Relaxed structures: Fm-3m BaF2(110) on I-42d CuGaS2(110)

3 cells of BaF2(110) on 2 of CuGaS2(110), with [1-1-2] along [1-10]; the film is strained by −0.5% and −1.9% in the plane and +1.1% along its normal. The learned potential PET-MAD placed the film on the substrate, for up to three pairs of terminations. DFT then relaxed up to 6 Å on each side of the interface, with the rest of the substrate held and the rest of the film rigid, and the same atoms of each slab alone.

The interface (27 Ba, 24 Cu, 54 F, 24 Ga and 48 S atoms), relaxed in r2SCAN+rVV10:
177
Lattice="4.3727 6.0972 0 -8.5019 6.0972 0 0 0 56" pbc="T T F"
S -3.189 2.337 7.219
S -5.254 8.434 7.219
S -7.486 5.406 7.543
S -1.048 5.406 7.543
Cu -1.369 3.237 8.072
Ga -5.573 6.471 8.064
Ga 0.864 6.471 8.064
Cu -3.434 9.334 8.072
Cu -6.149 8.968 9.24
Cu 0.289 8.968 9.24
S -4.242 5.25 9.418
S 2.195 5.25 9.418
Ga -2.126 6.092 9.416
Ga 4.312 6.092 9.416
S 0.088 2.283 9.451
S -1.976 8.38 9.451
S -3.174 2.287 11.285
Ga -1.013 3.061 11.295
S -7.455 5.346 11.302
S -1.018 5.346 11.302
Cu -5.294 6.093 11.28
Cu 1.143 6.093 11.28
S -5.239 8.384 11.285
Ga -3.078 9.158 11.295
Cu 0 0 13.171
S 0.029 2.285 13.173
Ga -4.251 3.049 13.171
Ga 2.186 3.049 13.171
S -4.22 5.337 13.169
S 2.218 5.337 13.169
Cu -2.065 6.097 13.171
S -2.035 8.382 13.173
S -3.187 2.288 15.048
Cu -1.032 3.049 15.047
S -1.003 5.334 15.045
Ga -5.283 6.097 15.047
Ga 1.154 6.097 15.047
S -5.252 8.385 15.048
Cu -3.097 9.146 15.047
S -3.067 11.431 15.045
Ga 0 0 16.922
S 0.031 2.288 16.921
Cu -4.251 3.049 16.922
Cu 2.186 3.049 16.922
S -4.221 5.334 16.924
S 2.216 5.334 16.924
Ga -2.065 6.097 16.922
S -2.033 8.385 16.921
Ga -1.032 3.049 18.798
S -7.438 5.337 18.8
S -1.001 5.337 18.8
Cu -5.283 6.097 18.798
Cu 1.154 6.097 18.798
S -5.254 8.382 18.797
S 1.183 8.382 18.797
Ga -3.097 9.146 18.798
Cu 0 0 20.674
S 0.029 2.285 20.676
Ga -4.251 3.049 20.674
Ga 2.186 3.049 20.674
S -4.22 5.337 20.672
S 2.218 5.337 20.672
Cu -2.065 6.097 20.674
S -2.035 8.382 20.676
Cu -1.032 3.049 22.55
S -1.003 5.334 22.548
Ga -5.283 6.097 22.55
Ga 1.154 6.097 22.55
Cu -3.097 9.146 22.55
S -3.067 11.431 22.548
S -3.187 2.288 22.552
S -5.252 8.385 22.552
S -0.001 2.293 24.425
Cu -4.248 3.048 24.44
Cu 2.154 3.051 24.424
S -4.213 5.335 24.444
S 2.217 5.342 24.448
Ga -8.494 6.105 24.418
Ga -2.057 6.109 24.421
S -2.034 8.393 24.406
Ga -1.149 3.032 26.288
S -7.372 5.341 26.271
S -0.964 5.321 26.281
S -5.243 8.318 26.256
S 1.103 8.338 26.344
Ga -3.102 9.152 26.29
Cu -5.141 6.011 26.452
Cu 1.266 6.012 26.473
Ga 1.93 3.355 27.649
Cu -2.504 6.175 27.632
Cu 3.989 6.225 27.645
S -0.007 2.303 28.134
Ga -4.392 3.152 28.167
S -2.14 8.366 28.168
S 2.163 5.348 28.478
S -4.35 5.352 28.481
F 0.754 8.478 29.625
Ba -2.898 7.028 31.148
F 0.581 1.143 31.216
Ba -1.48 2.588 31.185
F -5.003 8.421 31.205
Ba -4.291 10.88 31.245
F -2.117 9.431 31.311
F -1.284 5.117 31.446
F 2.175 6.284 31.468
F -4.292 6.217 33.219
F -3.029 2.315 33.299
Ba 0.545 5.752 33.322
Ba -6.48 7.804 33.305
F -0.138 3.188 33.375
F 2.763 4.233 33.391
F -7.297 5.278 33.428
F -1.567 7.362 33.39
Ba -5.179 3.755 33.461
F 1.963 6.299 35.544
F 0.558 1.196 35.566
Ba -1.587 2.714 35.559
F -3.741 4.263 35.602
F -0.841 5.254 35.572
Ba -2.972 6.783 35.577
F -5.104 8.294 35.561
F -2.211 9.331 35.581
Ba -4.381 10.868 35.587
F -3.023 2.212 37.779
F -0.189 3.233 37.778
Ba -5.169 3.739 37.779
F 2.726 4.245 37.779
F -7.314 5.266 37.778
Ba 0.58 5.771 37.779
F -4.4 6.277 37.779
F -1.565 7.298 37.778
Ba -6.545 7.804 37.779
F 0.539 1.196 39.98
Ba -1.606 2.723 39.98
F -3.752 4.249 39.98
F -0.837 5.261 39.98
F 1.998 6.282 39.98
Ba -2.983 6.788 39.98
F -5.128 8.314 39.98
F -2.213 9.326 39.98
Ba -4.359 10.852 39.98
F -3.023 2.212 42.182
F -0.189 3.233 42.181
Ba -5.169 3.739 42.181
F 2.726 4.245 42.182
F -7.314 5.266 42.181
Ba 0.58 5.771 42.181
F -4.4 6.277 42.182
F -1.565 7.298 42.181
Ba -6.545 7.804 42.181
F 0.549 1.196 44.403
Ba -1.606 2.722 44.371
F -3.756 4.247 44.402
F -0.828 5.261 44.403
F 1.993 6.28 44.402
Ba -2.983 6.787 44.371
F -5.133 8.312 44.402
F -2.204 9.325 44.403
Ba -4.359 10.851 44.371
F -3.011 2.213 46.588
F -0.198 3.226 46.586
F 2.738 4.245 46.588
F -7.324 5.258 46.586
F -4.387 6.278 46.588
F -1.575 7.291 46.586
Ba -5.169 3.735 46.661
Ba 0.58 5.768 46.661
Ba -6.545 7.8 46.661
Ba -1.605 2.716 48.671
Ba -2.982 6.781 48.671
Ba -4.358 10.846 48.671
F 0.443 1.148 48.754
F -3.651 4.283 48.758
F -0.933 5.213 48.754
F 2.098 6.316 48.758
F -5.027 8.348 48.758
F -2.31 9.277 48.754

The strained slab of Fm-3m BaF2(110) alone (27 Ba and 54 F atoms), relaxed in r2SCAN+rVV10:
81
Lattice="4.3727 6.0972 0 -8.5019 6.0972 0 0 0 30.72" pbc="T T F"
F 0.444 1.159 6.595
F -3.674 4.286 6.594
F -0.933 5.223 6.595
F 2.075 6.319 6.594
F -5.05 8.351 6.594
F -2.309 9.288 6.595
Ba -1.615 2.723 6.662
Ba -2.992 6.787 6.662
Ba -4.368 10.852 6.662
Ba -5.178 3.74 8.686
Ba 0.571 5.772 8.686
Ba -6.555 7.805 8.686
F -3.019 2.217 8.753
F -0.211 3.23 8.754
F 2.73 4.25 8.753
F -7.337 5.263 8.754
F -4.395 6.282 8.753
F -1.588 7.295 8.754
F 0.536 1.198 10.942
F -3.767 4.253 10.942
F -0.84 5.263 10.942
F 1.982 6.285 10.942
F -5.144 8.318 10.942
F -2.216 9.328 10.942
Ba -1.616 2.726 10.969
Ba -2.992 6.79 10.969
Ba -4.369 10.855 10.969
F -3.034 2.217 13.159
F -0.199 3.238 13.158
Ba -5.179 3.744 13.158
F 2.716 4.25 13.159
F -7.324 5.27 13.158
Ba 0.57 5.776 13.158
F -4.41 6.282 13.159
F -1.575 7.303 13.158
Ba -6.556 7.809 13.158
F 0.529 1.201 15.36
Ba -1.617 2.728 15.36
F -3.762 4.254 15.359
F -0.847 5.266 15.36
F 1.987 6.286 15.359
Ba -2.993 6.792 15.36
F -5.138 8.319 15.359
F -2.224 9.331 15.36
Ba -4.369 10.857 15.36
F -3.034 2.217 17.561
F -0.199 3.238 17.561
Ba -5.179 3.744 17.561
F 2.716 4.25 17.561
F -7.324 5.27 17.561
Ba 0.57 5.776 17.561
F -4.41 6.282 17.561
F -1.575 7.303 17.561
Ba -6.556 7.809 17.561
F 0.538 1.2 19.783
Ba -1.617 2.726 19.751
F -3.767 4.252 19.782
F -0.838 5.265 19.783
F 1.983 6.284 19.782
Ba -2.993 6.791 19.751
F -5.143 8.317 19.782
F -2.214 9.33 19.783
Ba -4.369 10.856 19.751
F -3.021 2.217 21.967
F -0.209 3.231 21.966
Ba -5.179 3.74 22.041
F 2.728 4.25 21.967
F -7.334 5.263 21.966
Ba 0.57 5.772 22.041
F -4.397 6.282 21.967
F -1.585 7.295 21.966
Ba -6.555 7.805 22.041
F 0.433 1.152 24.134
Ba -1.615 2.721 24.051
F -3.661 4.288 24.138
F -0.943 5.217 24.134
F 2.088 6.32 24.138
Ba -2.992 6.785 24.051
F -5.037 8.353 24.138
F -2.32 9.282 24.134
Ba -4.368 10.85 24.051
